Relaxed structures from a DFT study of Al(CH3) adsorbed on Al/Sc-terminated Al3Sc(111)

They can include metastable forms and reference structures, such as a clean host or a free molecule. Learned potentials proposed many of the starting structures, and made any amorphous part.

A slab (Al49CH3Sc16), relaxed in rev-vdW-DF2 with the first 32 atoms held:
69
Lattice="11.5808 0 0 -5.7904 10.0292 0 0 0 25" pbc="T T F"
Sc 0 0 6
Al 2.895 0 6
Sc 5.79 0 6
Al 8.686 0 6
Al -1.448 2.507 6
Al 1.448 2.507 6
Al 4.343 2.507 6
Al 7.238 2.507 6
Sc -2.895 5.015 6
Al 0 5.015 6
Sc 2.895 5.015 6
Al 5.79 5.015 6
Al -4.343 7.522 6
Al -1.448 7.522 6
Al 1.448 7.522 6
Al 4.343 7.522 6
Al 1.448 0.836 8.364
Al 4.343 0.836 8.364
Al 7.238 0.836 8.364
Al 10.133 0.836 8.364
Sc 0 3.343 8.364
Al 2.895 3.343 8.364
Sc 5.79 3.343 8.364
Al 8.686 3.343 8.364
Al -1.448 5.85 8.364
Al 1.448 5.85 8.364
Al 4.343 5.85 8.364
Al 7.238 5.85 8.364
Sc -2.895 8.358 8.364
Al 0 8.358 8.364
Sc 2.895 8.358 8.364
Al 5.79 8.358 8.364
Sc 2.89 1.674 10.706
Sc 8.682 1.681 10.715
Sc -0.01 6.685 10.715
Sc 5.796 6.683 10.716
Al 0.002 1.701 10.769
Al 5.78 1.702 10.774
Al -1.423 4.165 10.768
Al 1.423 4.162 10.769
Al 4.356 4.162 10.766
Al 7.204 4.162 10.772
Al -2.897 6.725 10.772
Al 2.892 6.716 10.768
Al -4.322 9.19 10.766
Al -1.48 9.187 10.774
Al 1.469 9.181 10.772
Al 4.315 9.181 10.768
Al 8.68 0.172 13.149
Sc 2.893 5.033 13.089
Sc 8.681 5.017 13.06
Al 1.297 7.441 13.149
Sc 0.016 10.02 13.096
Sc 5.773 10.022 13.089
Al -1.408 2.549 13.233
Al 1.441 2.511 13.245
Al 4.345 2.515 13.244
Al 7.196 2.547 13.243
Al 5.793 4.948 13.226
Al -0.016 4.96 13.233
Al 4.5 7.431 13.16
Al -1.503 7.539 13.242
Al -4.284 7.553 13.226
Al -2.901 10.023 13.244
Al 2.889 8.362 14.978
C 2.875 8.366 16.945
H 2.848 7.338 17.335
H 1.991 8.901 17.323
H 3.773 8.863 17.341

A slab (Al49CH3Sc16), relaxed in rev-vdW-DF2 with the first 32 atoms held:
69
Lattice="11.5808 0 0 -5.7904 10.0292 0 0 0 25" pbc="T T F"
Sc 0 0 6
Al 2.895 0 6
Sc 5.79 0 6
Al 8.686 0 6
Al -1.448 2.507 6
Al 1.448 2.507 6
Al 4.343 2.507 6
Al 7.238 2.507 6
Sc -2.895 5.015 6
Al 0 5.015 6
Sc 2.895 5.015 6
Al 5.79 5.015 6
Al -4.343 7.522 6
Al -1.448 7.522 6
Al 1.448 7.522 6
Al 4.343 7.522 6
Al 1.448 0.836 8.364
Al 4.343 0.836 8.364
Al 7.238 0.836 8.364
Al 10.133 0.836 8.364
Sc 0 3.343 8.364
Al 2.895 3.343 8.364
Sc 5.79 3.343 8.364
Al 8.686 3.343 8.364
Al -1.448 5.85 8.364
Al 1.448 5.85 8.364
Al 4.343 5.85 8.364
Al 7.238 5.85 8.364
Sc -2.895 8.358 8.364
Al 0 8.358 8.364
Sc 2.895 8.358 8.364
Al 5.79 8.358 8.364
Sc 2.894 1.668 10.7
Sc 8.685 1.672 10.711
Sc -0.007 6.69 10.699
Sc 5.793 6.689 10.7
Al 0.008 1.687 10.765
Al 5.778 1.687 10.766
Al -1.435 4.183 10.762
Al 1.413 4.162 10.774
Al 4.368 4.164 10.77
Al 7.218 4.182 10.766
Al -2.9 6.712 10.792
Al 2.892 6.724 10.774
Al -4.328 9.185 10.791
Al -1.472 9.184 10.792
Al 1.451 9.181 10.762
Al 4.333 9.178 10.765
Sc 5.812 0.012 13.11
Sc 11.552 0.016 13.117
Al -1.291 2.604 13.13
Al 7.087 2.595 13.136
Sc 2.895 5.015 13.051
Sc 8.686 4.989 13.11
Al 2.89 9.844 13.129
Al 1.483 2.515 13.247
Al 4.315 2.522 13.236
Al 0.015 5.035 13.243
Al 5.764 5.031 13.235
Al -4.327 7.54 13.249
Al 1.437 7.498 13.244
Al 4.354 7.487 13.247
Al -2.903 10.006 13.249
Al -1.463 7.531 13.256
Al 8.706 1.659 14.971
C 8.684 1.671 16.943
H 8.615 0.646 17.336
H 9.603 2.131 17.337
H 7.822 2.244 17.317

A slab (Al49CH3Sc16), relaxed in rev-vdW-DF2 with the first 32 atoms held:
69
Lattice="11.5808 0 0 -5.7904 10.0292 0 0 0 25" pbc="T T F"
Sc 0 0 6
Al 2.895 0 6
Sc 5.79 0 6
Al 8.686 0 6
Al -1.448 2.507 6
Al 1.448 2.507 6
Al 4.343 2.507 6
Al 7.238 2.507 6
Sc -2.895 5.015 6
Al 0 5.015 6
Sc 2.895 5.015 6
Al 5.79 5.015 6
Al -4.343 7.522 6
Al -1.448 7.522 6
Al 1.448 7.522 6
Al 4.343 7.522 6
Al 1.448 0.836 8.364
Al 4.343 0.836 8.364
Al 7.238 0.836 8.364
Al 10.133 0.836 8.364
Sc 0 3.343 8.364
Al 2.895 3.343 8.364
Sc 5.79 3.343 8.364
Al 8.686 3.343 8.364
Al -1.448 5.85 8.364
Al 1.448 5.85 8.364
Al 4.343 5.85 8.364
Al 7.238 5.85 8.364
Sc -2.895 8.358 8.364
Al 0 8.358 8.364
Sc 2.895 8.358 8.364
Al 5.79 8.358 8.364
Sc 2.901 1.668 10.716
Sc 8.676 1.67 10.715
Sc -0.004 6.695 10.715
Sc 5.786 6.689 10.706
Al -0.003 1.701 10.768
Al 5.789 1.71 10.772
Al -1.426 4.167 10.772
Al 1.42 4.166 10.768
Al 4.364 4.176 10.766
Al 7.206 4.173 10.774
Al -2.905 6.717 10.774
Al 2.897 6.716 10.769
Al -4.329 9.177 10.766
Al -1.482 9.176 10.772
Al 1.472 9.179 10.768
Al 4.318 9.177 10.769
Sc -0.002 0.018 13.089
Sc 5.786 0.002 13.06
Sc -2.879 5.005 13.096
Sc 2.878 5.008 13.089
Al -0.004 5.186 13.15
Al 1.605 2.417 13.159
Al 9.983 2.426 13.15
Al 4.402 2.538 13.226
Al 7.183 2.524 13.243
Al 5.785 5.008 13.244
Al -4.34 7.53 13.244
Al 4.337 7.526 13.245
Al -1.49 7.561 13.243
Al 1.488 7.564 13.233
Al -2.892 9.963 13.226
Al 2.879 9.974 13.233
Al -0.004 3.347 14.979
C -0.008 3.35 16.947
H -0.125 2.328 17.335
H 0.934 3.762 17.337
H -0.838 3.962 17.331

A slab (Al49CH3Sc16), relaxed in rev-vdW-DF2 with the first 32 atoms held:
69
Lattice="11.5808 0 0 -5.7904 10.0292 0 0 0 25" pbc="T T F"
Sc 0 0 6
Al 2.895 0 6
Sc 5.79 0 6
Al 8.686 0 6
Al -1.448 2.507 6
Al 1.448 2.507 6
Al 4.343 2.507 6
Al 7.238 2.507 6
Sc -2.895 5.015 6
Al 0 5.015 6
Sc 2.895 5.015 6
Al 5.79 5.015 6
Al -4.343 7.522 6
Al -1.448 7.522 6
Al 1.448 7.522 6
Al 4.343 7.522 6
Al 1.448 0.836 8.364
Al 4.343 0.836 8.364
Al 7.238 0.836 8.364
Al 10.133 0.836 8.364
Sc 0 3.343 8.364
Al 2.895 3.343 8.364
Sc 5.79 3.343 8.364
Al 8.686 3.343 8.364
Al -1.448 5.85 8.364
Al 1.448 5.85 8.364
Al 4.343 5.85 8.364
Al 7.238 5.85 8.364
Sc -2.895 8.358 8.364
Al 0 8.358 8.364
Sc 2.895 8.358 8.364
Al 5.79 8.358 8.364
Sc 2.894 1.668 10.7
Sc 8.685 1.672 10.711
Sc -0.007 6.69 10.699
Sc 5.793 6.689 10.7
Al 0.008 1.687 10.765
Al 5.778 1.687 10.766
Al -1.435 4.183 10.762
Al 1.413 4.162 10.774
Al 4.368 4.164 10.77
Al 7.218 4.182 10.766
Al -2.9 6.712 10.792
Al 2.892 6.724 10.774
Al -4.328 9.185 10.791
Al -1.472 9.184 10.792
Al 1.451 9.18 10.762
Al 4.333 9.178 10.765
Sc 5.812 0.012 13.11
Sc 11.552 0.016 13.117
Al -1.291 2.604 13.13
Al 7.087 2.595 13.136
Sc 2.895 5.015 13.051
Sc 8.686 4.989 13.11
Al 2.889 9.844 13.129
Al 1.483 2.515 13.247
Al 4.315 2.522 13.236
Al 0.015 5.035 13.244
Al 5.764 5.031 13.236
Al -4.327 7.54 13.249
Al 1.437 7.498 13.244
Al 4.353 7.487 13.247
Al -2.903 10.006 13.249
Al -1.463 7.531 13.256
Al 8.705 1.658 14.971
C 8.681 1.667 16.943
H 8.761 0.642 17.335
H 7.745 2.108 17.316
H 9.523 2.255 17.338
